Relaxed surfaces of Pd2Te3 (R-3m)

Miller indices refer to the conventional cell with roughly a = 4.1 Å, c = 50.6 Å. A slab's termination, or an adsorbate's site, needn't be the most stable one. Unless it was free, the lattice is the bulk crystal's, which may come from another functional.

A (0001) slab (4 Pd and 6 Te atoms), relaxed in RPBE with the first 4 atoms held:
10
Lattice="4.0359 0 0 -2.018 3.4952 0 0 0 28.5617" pbc="T T F"
Te 0 0 12.324
Pd 0 2.33 13.703
Te 2.018 1.165 15.108
Te 0 0 17.546
Te 0 0 6.843
Pd 0 2.33 8.262
Te 2.018 1.165 9.656
Pd 0 2.33 18.854
Pd 2.018 1.165 20.3
Te 0 0 21.521

A (0001) slab with H added as an adsorbate (1 H, 12 Pd and 18 Te atoms), relaxed in RPBE with the first 21 atoms held:
31
Lattice="0 6.9905 0 -6.0539 3.4952 0 0 0 28.5617" pbc="T T F"
Te 0 0 5.791
Te -2.018 3.495 5.791
Te -4.036 6.99 5.791
Pd -2.018 1.165 7.012
Pd -4.036 4.66 7.012
Pd 0 4.66 7.012
Pd -4.036 2.33 8.458
Pd 0 2.33 8.458
Pd -2.018 5.825 8.458
Te 0 0 9.766
Te -2.018 3.495 9.766
Te -4.036 6.99 9.766
Te -2.018 1.165 12.204
Te -4.036 4.66 12.204
Te 0 4.66 12.204
Pd -4.036 2.33 13.608
Pd 0 2.33 13.608
Pd -2.018 5.825 13.608
Te 0 0 14.987
Te -2.018 3.495 14.987
Te -4.036 6.99 14.987
Te -4.215 4.557 17.514
Te -0.045 4.649 17.764
Te -2.05 8.122 17.764
Pd -2.149 5.75 18.979
Pd -4.039 2.363 19.134
Pd -6.027 5.807 19.134
Te -1.986 3.54 20.478
Te -3.981 6.995 20.478
Te -5.81 3.636 20.814
H -4.632 4.316 21.854

A (0001) slab with H added as an adsorbate (1 H, 12 Pd and 18 Te atoms), relaxed in RPBE with the first 21 atoms held:
31
Lattice="0 6.9905 0 -6.0539 3.4952 0 0 0 28.5617" pbc="T T F"
Te 0 0 5.791
Te -2.018 3.495 5.791
Te -4.036 6.99 5.791
Pd -2.018 1.165 7.012
Pd -4.036 4.66 7.012
Pd 0 4.66 7.012
Pd -4.036 2.33 8.458
Pd 0 2.33 8.458
Pd -2.018 5.825 8.458
Te 0 0 9.766
Te -2.018 3.495 9.766
Te -4.036 6.99 9.766
Te -2.018 1.165 12.204
Te -4.036 4.66 12.204
Te 0 4.66 12.204
Pd -4.036 2.33 13.608
Pd 0 2.33 13.608
Pd -2.018 5.825 13.608
Te 0 0 14.987
Te -2.018 3.495 14.987
Te -4.036 6.99 14.987
Te -3.955 4.614 17.493
Te -2.011 1.198 17.753
Te -0.025 4.638 17.753
Pd -4.08 2.378 19.084
Pd -5.969 5.777 19.065
Pd -2.081 5.84 19.084
H -1.039 2.93 20.317
Te -4.053 7.023 20.499
Te -0.037 6.989 20.499
Te -2.562 3.809 20.833

A (0001) slab with H added as an adsorbate (1 H, 12 Pd and 18 Te atoms), relaxed in RPBE with the first 21 atoms held:
31
Lattice="0 6.9905 0 -6.0539 3.4952 0 0 0 28.5617" pbc="T T F"
Te 0 0 5.593
Te -2.018 3.495 5.593
Te -4.036 6.99 5.593
Pd -4.036 2.33 7.012
Pd 0 2.33 7.012
Pd -2.018 5.825 7.012
Te -2.018 1.165 8.406
Te -4.036 4.66 8.406
Te 0 4.66 8.406
Te 0 0 11.074
Te -2.018 3.495 11.074
Te -4.036 6.99 11.074
Pd -4.036 2.33 12.453
Pd 0 2.33 12.453
Pd -2.018 5.825 12.453
Te -2.018 1.165 13.858
Te -4.036 4.66 13.858
Te 0 4.66 13.858
Te 0 0 16.296
Te -2.018 3.495 16.296
Te -4.036 6.99 16.296
Pd -4.067 9.303 17.556
Pd -6.018 5.799 17.654
Pd -2.023 5.873 17.654
H -3.257 2.774 19.016
Pd -6.026 8.172 19.08
Pd -2.062 1.277 19.198
Pd -3.966 4.565 19.178
Te -4.048 6.909 20.335
Te -0.068 7.019 20.339
Te -1.826 3.617 20.576

A (0001) slab (12 Pd and 18 Te atoms), relaxed in RPBE with the first 21 atoms held:
30
Lattice="0 6.9905 0 -6.0539 3.4952 0 0 0 28.5617" pbc="T T F"
Te 0 0 5.593
Te -2.018 3.495 5.593
Te -4.036 6.99 5.593
Pd -4.036 2.33 7.012
Pd 0 2.33 7.012
Pd -2.018 5.825 7.012
Te -2.018 1.165 8.406
Te -4.036 4.66 8.406
Te 0 4.66 8.406
Te 0 0 11.074
Te -2.018 3.495 11.074
Te -4.036 6.99 11.074
Pd -4.036 2.33 12.453
Pd 0 2.33 12.453
Pd -2.018 5.825 12.453
Te -2.018 1.165 13.858
Te -4.036 4.66 13.858
Te 0 4.66 13.858
Te 0 0 16.296
Te -2.018 3.495 16.296
Te -4.036 6.99 16.296
Pd -6.046 5.822 17.598
Pd -2.017 5.834 17.598
Pd -4.044 9.316 17.604
Pd -2.014 1.169 19.062
Pd -4.029 4.661 19.061
Pd -0.014 4.652 19.062
Te -2.026 3.49 20.305
Te -4.038 6.995 20.284
Te -6.048 10.481 20.285
